Relaxed structures: Cmcm ScSi(111) on Fm-3m Cu(110)

2 cells of ScSi(111) on 6 of Cu(110), with [11-2] along [1-1-1]; the film is strained by +2.0% and −4.5% in the plane and +0.6% along its normal. The learned potential PET-MAD placed the film on the substrate, for up to three pairs of terminations. DFT then relaxed up to 6 Å on each side of the interface, with the rest of the substrate held and the rest of the film rigid, and the same atoms of each slab alone.

The interface (60 Cu, 20 Sc and 20 Si atoms), relaxed in r2SCAN+rVV10:
100
Lattice="5.0479 3.5694 0 -5.0479 7.1388 0 0 0 38.4" pbc="T T F"
Cu -1.258 1.783 7.134
Cu 1.266 1.783 7.134
Cu -3.782 5.352 7.134
Cu -1.258 5.352 7.134
Cu 1.266 5.352 7.134
Cu -1.258 8.921 7.134
Cu -2.52 3.568 8.27
Cu 0.004 3.568 8.27
Cu 2.528 3.568 8.27
Cu -5.044 7.137 8.27
Cu -2.52 7.137 8.27
Cu 0.004 7.137 8.27
Cu -1.257 1.785 9.567
Cu 1.267 1.785 9.567
Cu -3.781 5.354 9.567
Cu -1.257 5.354 9.567
Cu 1.267 5.354 9.567
Cu -1.257 8.924 9.567
Cu 0.001 0 10.802
Cu -2.523 3.569 10.802
Cu 0.001 3.569 10.802
Cu 2.525 3.569 10.802
Cu -2.523 7.139 10.802
Cu 0.001 7.139 10.802
Cu -1.262 1.785 12.04
Cu 1.262 1.785 12.04
Cu -3.786 5.354 12.04
Cu -1.262 5.354 12.04
Cu 1.262 5.354 12.04
Cu -1.262 8.924 12.04
Cu -2.527 3.574 13.306
Cu -0.003 3.572 13.295
Cu 2.525 3.576 13.276
Cu -2.533 7.125 13.292
Cu 0.003 7.139 13.307
Cu -0.005 10.701 13.303
Cu 1.256 1.781 14.515
Cu -1.264 8.906 14.526
Cu -1.269 5.36 14.553
Cu 1.263 5.35 14.552
Cu 3.778 5.36 14.553
Cu 1.252 8.925 14.599
Cu 2.512 3.539 15.744
Cu 0.006 0.012 15.802
Cu -0.05 3.594 15.793
Cu -2.497 7.139 15.792
Cu 0.033 7.095 15.836
Cu 2.501 7.159 15.818
Cu 1.158 1.786 16.944
Cu -1.087 8.944 16.973
Cu 1.251 5.29 17.1
Cu 3.706 5.311 17.07
Cu -1.289 5.35 17.143
Cu -3.743 5.443 17.242
Cu 2.594 3.318 18.15
Cu -2.497 7.492 18.195
Cu 0.009 3.487 18.279
Cu -0.092 7.092 18.343
Cu 2.537 7.082 18.265
Cu -0.051 0.132 18.47
Si 1.254 1.925 19.687
Sc 1.749 4.657 20.126
Si 1.304 7.314 20.143
Sc -3.204 6.264 20.228
Sc -1.162 8.776 20.56
Sc -1.133 3.406 20.759
Si 4.469 4.271 20.779
Si -0.568 6.071 20.806
Sc 1.146 2.104 22.631
Si 0.593 4.807 22.583
Si -4.481 6.605 22.557
Sc 1.126 7.468 22.76
Sc 3.231 4.567 23.283
Sc -1.822 6.349 23.3
Si -1.303 9.002 23.431
Si -1.283 3.651 23.481
Si -0.104 2.391 25.155
Si -0.104 7.745 25.155
Sc 0.48 5.045 25.313
Sc -4.567 6.829 25.313
Sc 2.502 2.162 25.924
Sc -2.546 3.947 25.924
Si 3.084 4.815 26.081
Si -1.964 6.6 26.081
Si 4.285 3.576 27.749
Si -0.763 5.36 27.749
Sc -0.215 2.663 27.925
Sc -0.215 8.017 27.925
Sc 1.843 5.122 28.532
Sc -3.205 6.907 28.532
Si 2.428 2.413 28.653
Si -2.62 4.198 28.653
Si -1.504 2.962 30.469
Sc 4.179 3.847 30.48
Sc -0.869 5.632 30.48
Si -1.504 8.316 30.469
Sc 1.199 2.679 31.04
Sc 1.198 8.033 31.04
Si 1.751 5.281 31.355
Si -3.297 7.066 31.355

The strained slab of Cmcm ScSi(111) alone (20 Sc and 20 Si atoms), relaxed in r2SCAN+rVV10:
40
Lattice="5.0479 3.5694 0 -5.0479 7.1388 0 0 0 25.6" pbc="T T F"
Si 1.223 1.973 7.047
Si 1.223 7.327 7.047
Sc 1.777 4.583 7.351
Sc -3.271 6.368 7.351
Sc -1.19 3.404 7.927
Si 4.484 4.278 7.91
Si -0.564 6.063 7.91
Sc -1.19 8.758 7.927
Si 0.578 4.826 9.755
Si -4.47 6.611 9.755
Sc 1.136 2.113 9.867
Sc 1.136 7.467 9.867
Sc 3.22 4.578 10.475
Sc -1.828 6.362 10.475
Si -1.297 3.662 10.649
Si -1.297 9.016 10.649
Si -0.101 2.405 12.337
Si -0.101 7.759 12.337
Sc 0.483 5.059 12.495
Sc -4.565 6.843 12.495
Sc 2.504 2.176 13.106
Sc -2.543 3.961 13.106
Si 3.087 4.829 13.263
Si -1.961 6.614 13.263
Si 4.288 3.59 14.931
Si -0.76 5.374 14.931
Sc -0.212 2.677 15.106
Sc -0.212 8.031 15.106
Sc 1.845 5.136 15.713
Sc -3.203 6.921 15.713
Si 2.431 2.427 15.835
Si -2.617 4.212 15.835
Si -1.501 2.976 17.651
Sc 4.182 3.861 17.662
Sc -0.866 5.646 17.662
Si -1.501 8.33 17.651
Sc 1.201 2.693 18.221
Sc 1.201 8.047 18.221
Si 1.754 5.295 18.537
Si -3.294 7.08 18.537
